Relaxed structures: P42/mnm GeO2(100) on P21/c ZrO2(110)

3 cells of GeO2(100) on 1 of ZrO2(110), with [01-1] along [001]; the film is strained by +3.0% and −1.0% in the plane and −1.1% along its normal. The learned potential PET-MAD placed the film on the substrate, for up to three pairs of terminations. DFT then relaxed up to 6 Å on each side of the interface, with the rest of the substrate held and the rest of the film rigid, and the same atoms of each slab alone.

The strained slab of P42/mnm GeO2(100) alone (24 Ge and 48 O atoms), relaxed in r2SCAN+rVV10:
72
Lattice="5.3182 0 0 -0.8306 7.2795 0 0 0 30.24" pbc="T T F"
O -0.053 1.599 6.533
O 1.442 4.026 6.534
O 2.938 6.452 6.534
Ge 4.943 0.118 7.516
Ge 1.121 2.544 7.516
Ge 2.616 4.971 7.517
O 1.268 0.744 8.312
O 2.764 3.17 8.312
O 4.261 5.596 8.312
O 3.855 0.795 8.838
O 0.033 3.222 8.837
O 1.529 5.648 8.838
Ge 2.343 0.061 9.681
Ge 3.839 2.487 9.681
Ge 0.017 4.913 9.681
O 2.384 1.718 10.559
O 3.88 4.145 10.559
O 0.057 6.571 10.558
O 5.043 1.719 10.978
O 1.221 4.146 10.978
O 2.717 6.572 10.978
Ge 5.004 0.057 11.855
Ge 1.182 2.484 11.855
Ge 2.678 4.91 11.855
O 1.138 0.829 12.742
O 2.634 3.256 12.742
O 4.13 5.682 12.742
O 3.797 0.83 13.145
O -0.025 3.257 13.145
O 1.471 5.683 13.145
Ge 2.345 0.056 14.032
Ge 3.841 2.483 14.032
Ge 0.019 4.909 14.032
O 2.388 1.712 14.918
O 3.884 4.139 14.918
O 0.062 6.565 14.918
O 5.047 1.713 15.322
O 1.224 4.139 15.322
O 2.72 6.566 15.322
Ge 5.004 0.057 16.208
Ge 1.182 2.484 16.208
Ge 2.678 4.91 16.208
O 1.138 0.829 17.095
O 2.634 3.256 17.095
O 4.13 5.682 17.095
O 3.797 0.83 17.498
O -0.025 3.257 17.498
O 1.471 5.683 17.498
Ge 2.345 0.056 18.385
Ge 3.841 2.483 18.385
Ge 0.019 4.909 18.385
O 2.387 1.717 19.266
O 3.883 4.143 19.266
O 0.061 6.57 19.266
O 5.046 1.717 19.687
O 1.223 4.143 19.687
O 2.719 6.57 19.687
Ge 5.005 0.058 20.561
Ge 1.183 2.484 20.561
Ge 2.679 4.911 20.561
O 1.2 0.792 21.407
O 2.695 3.218 21.407
O 4.191 5.645 21.407
O 3.933 0.741 21.937
O 0.111 3.167 21.937
O 1.607 5.594 21.937
Ge 2.288 0.112 22.729
Ge 3.783 2.538 22.729
Ge -0.039 4.965 22.729
O 2.613 1.592 23.716
O 4.109 4.019 23.716
O 0.287 6.445 23.716
